Relaxed surfaces of B4N5Be2F4H3 (P3)

Miller indices refer to the conventional cell with roughly a = 5.0 Å, c = 8.3 Å. A slab's termination, or an adsorbate's site, needn't be the most stable one. Unless it was free, the lattice is the bulk crystal's, which may come from another functional.

A (0001) slab (8 B, 4 Be, 8 F, 6 H and 10 N atoms), relaxed in r2SCAN+rVV10 with the first 15 atoms held:
36
Lattice="4.9968 0 0 -2.4984 4.3274 0 0 0 27.3634" pbc="T T F"
Be 2.498 1.442 10.193
Be 0 2.885 10.249
F 0 2.885 11.76
N 2.498 1.442 11.916
H 2.513 0.489 12.28
H 1.665 1.907 12.28
H 3.317 1.932 12.28
B 1.249 0.721 15.106
B 3.748 0.721 15.106
N 0.001 1.442 15.083
N 2.498 1.442 15.113
B 0 2.885 15.088
B 2.498 2.886 15.106
N -1.25 3.606 15.083
N 1.249 3.607 15.083
B 1.249 0.721 6.706
B 3.748 0.721 6.706
N 0.001 1.442 6.702
N 2.498 1.442 6.712
B 0 2.885 6.701
B 2.498 2.885 6.706
N -1.249 3.606 6.702
N 1.249 3.607 6.702
F -1.116 1.937 9.715
F 1.379 2.392 9.715
F -0.263 4.326 9.715
F -1.115 1.939 18.108
F 1.377 2.392 18.108
F -0.262 4.323 18.108
Be 2.498 1.442 18.577
Be 0 2.885 18.647
F 0 2.885 20.178
N 2.498 1.442 20.321
H 2.514 0.482 20.662
H 1.659 1.909 20.662
H 3.323 1.936 20.662

A (0001) slab (8 B, 4 Be, 8 F, 6 H and 10 N atoms), relaxed in r2SCAN+rVV10 with the first 15 atoms held:
36
Lattice="4.9968 0 0 -2.4984 4.3274 0 0 0 27.2245" pbc="T T F"
B 1.249 0.721 12.134
B 3.748 0.721 12.134
N 0.001 1.442 12.112
N 2.498 1.442 12.141
B 0 2.885 12.116
B 2.498 2.886 12.134
N -1.25 3.606 12.112
N 1.249 3.607 12.112
F -1.133 1.967 15.083
F 1.361 2.362 15.083
F -0.228 4.325 15.083
Be 2.498 1.442 15.595
Be 0 2.885 15.651
F 0 2.885 17.161
N 2.498 1.442 17.317
F -1.118 1.945 6.691
F 1.373 2.387 6.691
F -0.255 4.323 6.691
Be 2.498 1.442 7.162
Be 0 2.885 7.234
F 0 2.885 8.769
N 2.498 1.442 8.9
H 2.513 0.483 9.246
H 1.66 1.909 9.246
H 3.322 1.935 9.246
H 2.511 0.482 17.661
H 1.661 1.912 17.661
H 3.324 1.933 17.661
B 1.249 0.721 20.531
B 3.748 0.721 20.531
N 0 1.442 20.522
N 2.498 1.442 20.548
B 0 2.885 20.515
B 2.498 2.885 20.531
N -1.249 3.606 20.522
N 1.249 3.606 20.522
